Relaxed structures from a DFT study of these cases:
- a Si vacancy with added 3 H near the interface of SiO2 on Si(001) (model 3)
- a Si vacancy near the interface of SiO2 on Si(001) (model 3)

They can include metastable forms and reference structures, such as a clean host or a free molecule. Learned potentials proposed many of the starting structures, and made any amorphous part.

A periodic cell (H9O69Si132, charge -1), relaxed in HSE06:
210
Lattice="10.8886 0 0 0 10.8886 0 0.5359 0.1607 30.0152" pbc="T T T"
O 2.818 8.174 0.167
O 8.318 2.694 0.264
Si 4.399 4.11 0.648
Si 1.663 7.086 0.624
Si 3.935 9.297 0.643
Si 1.29 1.269 0.731
Si 7.246 1.553 0.787
Si 9.433 3.762 0.848
Si 7.46 7.369 0.792
Si 9.147 9.094 0.76
Si 2.825 5.405 1.87
Si 2.826 0.011 1.982
Si 8.326 5.505 1.982
Si 0.092 8.191 1.979
Si 5.581 8.196 1.958
Si 5.668 2.757 2.06
Si 8.297 10.834 2.107
Si 0.048 2.605 2.183
Si 4.224 1.367 3.335
Si 1.492 4.071 3.333
Si 4.227 6.752 3.277
Si 6.981 4.147 3.398
Si 9.717 6.774 3.386
Si 1.455 9.547 3.356
Si 6.842 9.552 3.42
Si 9.632 1.253 3.524
Si 2.852 8.137 4.643
Si 2.856 2.719 4.699
Si 0.163 5.415 4.743
Si 5.562 5.448 4.723
Si 8.278 8.148 4.694
Si 5.53 0.026 4.772
Si 8.288 2.724 4.756
Si 0.144 10.829 4.817
Si 1.501 1.355 6.093
Si 6.914 1.382 6.108
Si 4.215 4.075 6.074
Si 9.675 4.056 6.097
Si 1.521 6.797 6.067
Si 6.929 6.798 6.08
Si 4.171 9.5 6.067
Si 9.63 9.478 6.107
Si 2.865 5.436 7.436
Si 8.294 5.419 7.427
Si 11.019 8.129 7.431
Si 5.551 8.154 7.427
Si 2.837 10.867 7.444
Si 8.283 10.882 7.438
Si 5.563 2.732 7.456
Si 11.017 2.691 7.457
Si 9.643 1.335 8.825
Si 4.198 1.356 8.781
Si 1.51 4.053 8.777
Si 6.942 4.075 8.816
Si 4.214 6.789 8.821
Si 9.667 6.768 8.781
Si 1.469 9.503 8.8
Si 6.899 9.531 8.774
Si 11.045 5.403 10.117
Si 8.278 8.15 10.081
Si 5.556 10.908 10.131
Si 2.873 2.723 10.156
Si 8.271 2.689 10.189
Si 5.573 5.417 10.177
Si 2.834 8.159 10.172
Si 11.01 10.853 10.176
Si 1.526 1.331 11.498
Si 6.814 1.396 11.546
Si 9.695 4.071 11.482
Si 1.496 6.738 11.514
Si 6.955 6.816 11.479
Si 9.607 9.468 11.484
Si 4.183 9.578 11.499
Si 4.278 4.002 11.555
Si 11.067 2.702 12.822
Si 8.325 5.44 12.809
Si 10.918 8.03 12.826
Si 5.58 8.219 12.785
Si 8.19 10.836 12.775
Si 2.927 5.41 12.866
Si 2.838 10.891 12.943
Si 5.672 2.83 13.04
H 7.327 4.441 13.36
Si 9.612 1.292 14.016
Si 1.389 9.401 14.099
Si 1.573 4.028 14.21
Si 4.244 6.922 14.173
Si 6.882 9.515 14.238
Si 4.246 1.405 14.266
Si 9.607 6.716 14.313
H 7.569 3.541 15.076
H 6.727 5.19 15.094
Si 10.861 10.734 15.354
Si 2.778 8.17 15.506
Si 8.512 2.547 15.623
Si 11.091 5.351 15.562
Si 8.236 8.157 15.619
Si 5.575 10.911 15.637
Si 3.102 2.925 15.685
Si 5.672 5.973 15.77
O 1.042 0.832 16.104
Si 10.197 3.61 16.83
Si 4.21 4.607 16.831
Si 3.988 9.644 16.847
Si 7.282 1.089 16.942
Si 1.775 6.522 16.864
Si 9.386 9.714 16.867
Si 0.903 1.977 17.232
O 2.437 2.51 17.191
Si 6.885 7.248 17.336
O 2.964 5.531 17.4
O 8.303 10.798 17.472
H 3.078 10.579 17.561
O 5.013 3.963 18.099
O 6.771 1.978 18.224
H 9.795 4.001 18.196
O 1.07 7.146 18.198
O 10.026 8.958 18.176
Si 5.349 8.626 18.408
O 0.391 1.223 18.578
Si 6.31 3.392 18.851
O 7.536 4.468 18.875
O 9.541 6.431 18.946
Si 10.618 7.65 18.922
Si 7.962 6.031 19.121
O 5.913 9.915 19.269
O 4.745 7.598 19.558
Si 10.943 1.241 20.145
O 5.84 3.128 20.366
O 11.033 8.125 20.418
O 9.348 1.185 20.502
O 0.667 2.606 20.725
O 7.722 6.3 20.725
O 4.628 0.82 20.832
Si 5.628 10.449 20.764
O 0.698 10.771 20.764
O 3.256 3.012 21.017
Si 4.712 2.382 21.233
Si 4.572 7.71 21.162
O 1.586 4.984 21.447
Si 10.915 9.425 21.366
O 7.033 10.935 21.375
O 3.055 7.283 21.526
Si 8.599 0.258 21.61
Si 1.785 3.365 21.591
O 4.933 9.235 21.595
O 9.335 9.707 21.608
O 5.541 6.722 21.991
Si 7.026 6.125 22.173
Si 2.344 6.091 22.348
O 6.982 4.576 22.659
O 5.204 2.564 22.767
O 0.75 9.149 22.774
O 8.764 0.939 23.061
O 1.554 2.836 23.097
O 3.488 5.261 23.138
O 7.757 6.964 23.356
O 1.364 6.709 23.465
Si 6.207 3.511 23.606
H 1.999 3.261 23.833
Si 0.673 8.076 23.967
O 10.045 7.738 24.32
O 7.213 2.554 24.428
Si 8.096 1.201 24.496
O 5.341 4.35 24.689
Si 3.928 5.116 24.672
Si 8.594 7.216 24.715
O 7.186 10.804 24.931
O 2.746 4.211 25.326
O 1.388 8.671 25.268
O 4.057 6.565 25.353
O 9.318 1.439 25.526
O 8.719 5.816 25.535
O 7.948 8.367 25.664
O 5.439 8.822 25.744
Si 6.881 9.557 25.929
H 2.859 10.62 25.912
O 0.759 2.683 26.172
Si 4.545 7.654 26.444
Si 2.157 9.451 26.451
Si 10.155 2.228 26.649
Si 2.034 3.562 26.623
O 9.358 3.605 26.987
Si 8.971 5.183 27.003
O 3.245 8.393 27.064
O 3.125 2.617 27.339
O 5.305 4.137 27.437
O 6.921 10.183 27.428
O 1.624 4.768 27.601
O 5.398 6.82 27.551
O 1.092 9.954 27.561
O 10.187 6.015 27.706
O 5.363 1.434 27.77
O 7.605 5.356 27.839
O 10.348 1.173 27.869
Si 4.569 2.814 28.032
Si 6.024 5.433 28.118
Si 6.149 0.218 28.511
Si 0.576 5.511 28.576
Si 11.019 10.759 28.582
O 9.92 9.733 29.195
O 1.381 6.699 29.311
O 5.105 10.17 29.319
H 7.712 7.29 29.374
O 7.212 0.914 29.496
O 4.397 3.123 29.609
O 10.899 4.432 29.623
O 5.767 5.344 29.718
H 2.374 2.36 29.759
O 0.952 0.342 29.882
